Relaxed structures: RbKI2O6

One point defect at a time was put into RbKI2O6: O vacancy (3-fold site); O vacancy (1-fold site); H interstitial. The perfect cell has 30 atoms. Its lattice was held, and the atoms relaxed.

RbKI2O6 (Pm), relaxed in HSE06:
{"group": "Pm", "cell": {"a": 4.518, "b": 6.377, "c": 6.49, "beta": 90.72}, "sites": [["I", "1a", 0.4827, 0, 0.0121], ["I", "1b", 0.5236, 0.5, 0.5098], ["K", "1a", 0.9954, 0, 0.522], ["O", "1a", 0.0872, 0, 0.9687], ["O", "1b", 0.9197, 0.5, 0.4778], ["O", "2c", 0.4923, 0.2824, 0.686], ["O", "2c", 0.5138, 0.2162, 0.1897], ["Rb", "1b", 0.0061, 0.5, 0.0035]]}

RbKI2O6 (started in Pm), relaxed in r2SCAN+D3(BJ)-ATM:
30
Lattice="-4.4531 -6.2965 0.025 4.4023 0 6.3443 -4.5039 6.2965 6.3944" pbc="T T T"
I -2.293 -3.148 0.077
O -2.159 -1.766 1.248
O -0.353 0 3.054
I -2.16 -0.001 3.248
K -4.507 -3.149 3.28
K -0.054 -3.149 3.255
O -2.306 -4.904 4.409
O -6.759 -1.395 4.432
O -2.306 -1.395 4.407
O -2.306 1.392 4.409
O -4.147 -3.148 6.207
O 0.306 -3.148 6.182
O -4.147 3.149 6.207
I -2.344 -3.148 6.447
Rb -8.926 0 6.402
Rb -4.473 0 6.377
Rb -0.02 0 6.352
I -2.344 3.149 6.447
O -2.21 -1.766 7.618
O -6.663 1.77 7.646
O -2.21 1.77 7.621
O 2.243 1.77 7.596
O -2.21 4.53 7.618
O -4.857 0 9.448
O -0.403 0 9.423
I -6.664 -0.001 9.642
I -2.211 -0.001 9.617
K -0.105 3.147 9.624
O -2.357 1.392 10.778
O -2.357 4.901 10.776

A neutral O vacancy (3-fold site) in RbKI2O6 (Pm), 30-atom cell, relaxed in HSE06:
29
Lattice="-4.5175 -6.3775 0.023 4.4695 0 6.467 -4.5655 6.3775 6.513" pbc="T T T"
I -2.336 -3.398 0.263
O -2.228 -2.157 1.65
O -0.378 0.205 2.932
K -4.592 -3.101 3.306
I -2.141 0.096 3.309
K 0.074 -3.025 3.499
O -2.342 -4.627 4.07
O -2.376 1.64 4.206
O 2.24 -1.011 4.386
O -7.196 -1.163 4.68
O -2.066 -1.061 4.688
O -4.157 -3.074 6.146
O 0.288 -3.409 6.447
Rb -4.366 -0.079 6.444
I -2.409 -3.283 6.542
Rb 4.261 -0.228 6.457
O -4.109 3.028 6.5
Rb 0.021 -0.288 6.603
I -2.31 3.108 6.629
O 2.057 1.528 7.404
O -2.001 1.6 7.562
O -2.283 -2.121 7.916
O -2.16 4.342 7.939
O -4.965 0.282 9.333
I -6.744 0.232 9.632
O -0.487 -0.266 9.823
I -2.268 0.02 9.865
K -0.183 3.32 9.98
O -2.306 1.554 10.81

A neutral O vacancy (3-fold site) in RbKI2O6 (Pm), 30-atom cell, relaxed in PBEsol:
29
Lattice="-4.4163 -6.2529 0.0119 4.3846 0 6.3354 -4.4479 6.2528 6.3591" pbc="T T T"
I -2.279 -3.319 0.23
O -2.176 -2.059 1.64
O -0.287 0.147 2.868
K -4.495 -3.042 3.207
I -2.092 0.047 3.212
K 0.09 -2.965 3.382
O -2.279 -4.533 4.065
O -2.29 1.583 4.196
O 2.199 -1.085 4.318
O -6.95 -1.263 4.535
O -2.033 -1.162 4.588
O -4.122 -3.036 6.015
O 0.224 -3.318 6.299
Rb -4.293 -0.066 6.261
O -4.092 2.978 6.308
I -2.328 -3.199 6.39
Rb 0.033 -0.226 6.397
I -2.261 3.07 6.438
O 2.043 1.503 7.351
O -1.969 1.604 7.496
O -2.139 4.396 7.704
O -2.235 -1.973 7.753
O -4.757 0.266 9.135
I -6.575 0.204 9.406
O -0.365 -0.213 9.528
I -2.186 0.012 9.608
K -0.133 3.211 9.674
O -2.232 1.513 10.664
Rb -0.224 6.063 12.639

A neutral O vacancy (3-fold site) in RbKI2O6 (Pm), 30-atom cell, relaxed in r2SCAN:
29
Lattice="-4.483 -6.3354 0.0196 4.44 0 6.3996 -4.5261 6.3354 6.4388" pbc="T T T"
I -2.299 -3.378 0.263
O -2.178 -2.146 1.677
O -0.355 0.196 2.921
K -4.575 -3.093 3.238
I -2.14 0.078 3.264
K 0.086 -2.997 3.43
O -2.329 -4.586 4.057
O -2.381 1.626 4.185
O 2.207 -1.034 4.35
O -7.104 -1.191 4.623
O -2.076 -1.093 4.65
O -4.151 -3.064 6.058
O 0.273 -3.391 6.416
Rb 4.256 -0.204 6.368
Rb -4.357 -0.069 6.352
O -4.1 3.018 6.436
I -2.388 -3.251 6.462
Rb 0.035 -0.277 6.489
I -2.286 3.097 6.537
O 2.047 1.516 7.35
O -1.97 1.595 7.504
O -2.127 4.354 7.845
O -2.295 -2.079 7.85
O -4.893 0.28 9.253
I -6.692 0.23 9.52
O -0.44 -0.258 9.672
I -2.237 0.017 9.733
K -0.163 3.296 9.811
O -2.27 1.548 10.712

A neutral O vacancy (3-fold site) in RbKI2O6 (Pm), 30-atom cell, relaxed in r2SCAN+D3(BJ)-ATM:
29
Lattice="-4.4531 -6.2965 0.025 4.4023 0 6.3443 -4.5039 6.2965 6.3944" pbc="T T T"
I -2.276 -3.362 0.265
O -2.153 -2.134 1.682
O -0.35 0.185 2.912
K -4.56 -3.077 3.209
I -2.138 0.069 3.238
K 0.085 -2.979 3.395
O -2.327 -4.556 4.044
O -2.377 1.613 4.166
O 2.189 -1.042 4.31
O -7.056 -1.2 4.589
O -2.081 -1.103 4.623
O -4.144 -3.052 6.011
Rb 4.23 -0.196 6.308
Rb -4.349 -0.064 6.303
O 0.256 -3.381 6.383
I -2.38 -3.227 6.41
Rb 0.032 -0.272 6.424
O -4.09 3.001 6.402
I -2.274 3.085 6.48
O 2.029 1.507 7.304
O -1.95 1.597 7.466
O -2.298 -2.053 7.797
O -2.111 4.355 7.774
O -4.864 0.292 9.191
I -6.665 0.23 9.449
O -0.44 -0.251 9.585
I -2.238 0.017 9.648
K -0.174 3.269 9.715
O -2.269 1.538 10.642

A neutral O vacancy (1-fold site) in RbKI2O6 (Pm), 30-atom cell, relaxed in HSE06:
29
Lattice="-4.5175 -6.3775 0.023 4.4695 0 6.467 -4.5655 6.3775 6.513" pbc="T T T"
I -2.276 -3.209 0.245
O -1.922 -2.115 1.631
K -4.867 -3.12 3.137
O -0.451 0.117 3.161
I -2.249 0.045 3.283
I -2.078 -6.081 3.574
O -2.545 1.618 4.117
O -6.989 -1.163 4.615
O -2.396 -1.103 4.665
O 2.321 -1.14 4.745
O -4.172 -3.468 5.87
O -4.166 3.159 6.346
I -2.458 -3.329 6.404
Rb -0.075 -0.145 6.444
Rb -4.646 -0.119 6.454
I -2.374 3.012 6.498
O 0.394 -3.043 6.634
Rb -4.406 6.237 6.683
O 2.254 1.507 7.284
O -2.276 1.453 7.393
O -6.724 1.586 7.597
O -2.624 -2.168 7.766
O -2.084 4.163 7.85
O -0.566 -0.276 9.405
I -2.3 0.072 9.781
K -4.186 3.49 9.806
K -0.17 3.386 9.942
O -4.862 0.805 10.3
O -2.094 1.586 10.731

A neutral O vacancy (1-fold site) in RbKI2O6 (Pm), 30-atom cell, relaxed in PBEsol:
29
Lattice="-4.4163 -6.2529 0.0119 4.3846 0 6.3354 -4.4479 6.2528 6.3591" pbc="T T T"
I -2.257 -3.132 0.137
O -2.074 -1.931 1.508
K -4.68 -3.057 3.045
O -0.346 0.093 3.077
I -2.179 0.029 3.199
I -2.07 -5.984 3.455
O -2.442 1.579 4.148
O -6.801 -1.25 4.5
O -2.3 -1.209 4.548
O 2.269 -1.212 4.633
O -4.13 -3.383 5.775
I -2.364 -3.249 6.251
O 0.3 -3.052 6.255
Rb -4.512 -0.074 6.318
Rb -0.05 -0.144 6.303
O -4.119 3.123 6.267
I -2.286 2.992 6.364
Rb -4.297 6.131 6.481
O 2.225 1.475 7.226
O -2.182 1.449 7.35
O -6.614 1.589 7.493
O -2.485 -2.029 7.606
O -1.986 4.204 7.695
O -0.417 -0.245 9.23
K -4.128 3.399 9.546
I -2.206 0.052 9.554
K -0.12 3.302 9.684
O -4.679 0.705 9.946
O -2.036 1.55 10.591

A neutral O vacancy (1-fold site) in RbKI2O6 (Pm), 30-atom cell, relaxed in r2SCAN:
29
Lattice="-4.483 -6.3354 0.0196 4.44 0 6.3996 -4.5261 6.3354 6.4388" pbc="T T T"
I -2.261 -3.196 0.22
O -1.937 -2.098 1.628
K -4.812 -3.109 3.066
O -0.42 0.12 3.122
I -2.234 0.042 3.229
I -2.063 -6.032 3.538
O -2.533 1.615 4.092
O -6.959 -1.195 4.56
O -2.371 -1.126 4.613
O 2.307 -1.152 4.714
O -4.156 -3.446 5.793
I -2.418 -3.317 6.301
Rb -4.591 -0.112 6.344
O -4.15 3.144 6.291
Rb -0.076 -0.15 6.364
I -2.34 3.014 6.425
O 0.363 -3.05 6.535
Rb -4.361 6.188 6.612
O 2.245 1.48 7.221
O -2.234 1.456 7.348
O -6.661 1.554 7.52
O -2.566 -2.131 7.663
O -2.053 4.187 7.777
O -0.537 -0.28 9.312
I -2.291 0.066 9.665
K -4.163 3.49 9.693
K -0.161 3.364 9.806
O -4.802 0.841 10.222
O -2.077 1.576 10.646

A neutral O vacancy (1-fold site) in RbKI2O6 (Pm), 30-atom cell, relaxed in r2SCAN+D3(BJ)-ATM:
29
Lattice="-4.4531 -6.2965 0.025 4.4023 0 6.3443 -4.5039 6.2965 6.3944" pbc="T T T"
I -2.246 -3.175 0.202
O -1.95 -2.068 1.609
K -4.774 -3.099 3.037
O -0.417 0.124 3.105
I -2.232 0.04 3.203
I -2.071 -5.988 3.513
O -2.534 1.601 4.085
O -6.924 -1.204 4.536
O -2.362 -1.142 4.575
O 2.279 -1.149 4.683
O -4.147 -3.427 5.753
I -2.404 -3.299 6.243
Rb -0.084 -0.155 6.317
Rb -4.559 -0.103 6.304
O -4.135 3.129 6.274
O 0.34 -3.048 6.447
I -2.322 3.007 6.381
Rb -4.338 6.153 6.566
O 2.226 1.471 7.177
O -2.206 1.458 7.319
O -6.624 1.547 7.479
O -2.543 -2.104 7.598
O -2.028 4.188 7.724
O -0.533 -0.285 9.25
I -2.291 0.059 9.588
K -4.16 3.468 9.613
K -0.172 3.345 9.72
O -4.78 0.825 10.129
O -2.079 1.565 10.576

A neutral H interstitial in RbKI2O6 (Pm), 30-atom cell, spin-polarized, relaxed in HSE06:
31
Lattice="-4.5175 -6.3775 0.023 4.4695 0 6.467 -4.5655 6.3775 6.513" pbc="T T T"
O -2.302 -2.123 1.423
H -4.355 -4.639 1.944
O -0.399 -0.285 3.208
I -2.203 -6.254 3.317
K -0.044 -3.124 3.305
I -2.165 0.04 3.354
K -4.574 -2.806 3.641
O -2.386 -4.713 4.232
O -2.148 1.613 4.234
O 2.234 -1.085 4.629
O -6.787 -1.051 4.66
O -2.524 -1.099 4.706
O 0.326 -3.232 6.149
O -4.154 3.16 6.216
I 2.096 -3.268 6.499
O -4.159 -3.184 6.475
Rb -0.016 -0.116 6.491
Rb -4.545 6.198 6.465
Rb -4.579 -0.092 6.579
I -2.386 3.1 6.565
I -2.363 -3.29 6.659
O -6.782 1.538 7.407
O -2.292 1.543 7.459
O 2.273 1.49 7.45
O -2.306 4.266 7.936
O -2.159 -2.175 8.06
O -0.427 0.119 9.519
O -4.978 0.119 9.582
I -2.213 0.137 9.769
K -0.066 3.284 9.794
O -2.362 1.695 10.657

A neutral H interstitial in RbKI2O6 (Pm), 30-atom cell, spin-polarized, relaxed in PBEsol:
31
Lattice="-4.4163 -6.2529 0.0119 4.3846 0 6.3354 -4.4479 6.2528 6.3591" pbc="T T T"
O -2.268 -1.984 1.411
H -4.105 -4.717 1.968
O -0.317 -0.27 3.093
I -2.149 -6.161 3.211
K -0.037 -3.075 3.186
I -2.123 0.029 3.242
K -4.466 -2.788 3.458
O -2.301 -4.635 4.216
O -2.107 1.584 4.213
O 2.186 -1.178 4.52
O -6.63 -1.139 4.542
O -2.427 -1.182 4.587
O 0.255 -3.167 6.03
O -4.13 3.125 6.071
O -4.129 -3.131 6.287
Rb -0.02 -0.072 6.309
I 2.064 -3.172 6.351
Rb -4.448 -0.075 6.37
I -2.323 3.078 6.39
I -2.297 -3.2 6.463
O -6.589 1.516 7.309
O -2.244 1.54 7.378
O 2.238 1.485 7.384
O -2.242 4.306 7.748
O -2.125 -1.997 7.837
O -4.769 0.079 9.347
O -0.33 0.117 9.309
I -2.153 0.115 9.536
K -0.044 3.226 9.541
O -2.294 1.657 10.513
Rb -0.053 6.128 12.595

A neutral H interstitial in RbKI2O6 (Pm), 30-atom cell, spin-polarized, relaxed in r2SCAN:
31
Lattice="-4.483 -6.3354 0.0196 4.44 0 6.3996 -4.5261 6.3354 6.4388" pbc="T T T"
O -2.325 -2.091 1.436
H -4.323 -4.616 1.909
O -0.362 -0.306 3.137
K -0.05 -3.126 3.226
I -2.194 -6.221 3.266
I -2.14 0.03 3.301
K -4.524 -2.787 3.578
O -2.397 -4.68 4.207
O -2.1 1.606 4.204
O -6.742 -1.077 4.621
O 2.216 -1.114 4.582
O -2.475 -1.122 4.668
O 0.296 -3.22 6.061
O -4.145 3.134 6.15
I 2.078 -3.235 6.424
O -4.146 -3.14 6.428
Rb -0.017 -0.106 6.396
Rb -4.507 6.168 6.369
Rb -4.53 -0.078 6.478
I -2.358 3.095 6.482
I -2.333 -3.258 6.578
O -6.723 1.522 7.339
O -2.255 1.536 7.399
O 2.257 1.472 7.388
O -2.287 4.273 7.862
O -2.109 -2.135 7.99
O -0.39 0.121 9.436
O -4.911 0.133 9.482
I -2.193 0.128 9.659
K -0.058 3.259 9.657
O -2.344 1.691 10.566

A neutral H interstitial in RbKI2O6 (Pm), 30-atom cell, spin-polarized, relaxed in r2SCAN+D3(BJ)-ATM:
31
Lattice="-4.4531 -6.2965 0.025 4.4023 0 6.3443 -4.5039 6.2965 6.3944" pbc="T T T"
O -2.314 -2.07 1.436
H -4.291 -4.587 1.898
O -0.356 -0.299 3.105
I -2.19 -6.186 3.235
K -0.063 -3.11 3.185
I -2.135 0.028 3.27
K -4.5 -2.774 3.55
O -2.394 -4.65 4.183
O -2.096 1.601 4.179
O 2.19 -1.121 4.543
O -6.71 -1.084 4.597
O -2.455 -1.126 4.64
O 0.275 -3.206 6.011
O -4.136 3.112 6.112
Rb -0.025 -0.106 6.343
Rb -4.484 6.133 6.32
I 2.059 -3.212 6.366
O -4.135 -3.121 6.39
Rb -4.502 -0.076 6.427
I -2.346 3.081 6.429
I -2.321 -3.235 6.522
O -6.676 1.51 7.298
O 2.241 1.461 7.337
O -2.239 1.527 7.354
O -2.276 4.259 7.809
O -2.093 -2.108 7.93
O -4.882 0.13 9.421
O -0.392 0.123 9.375
I -2.198 0.125 9.583
K -0.071 3.239 9.574
O -2.35 1.684 10.496
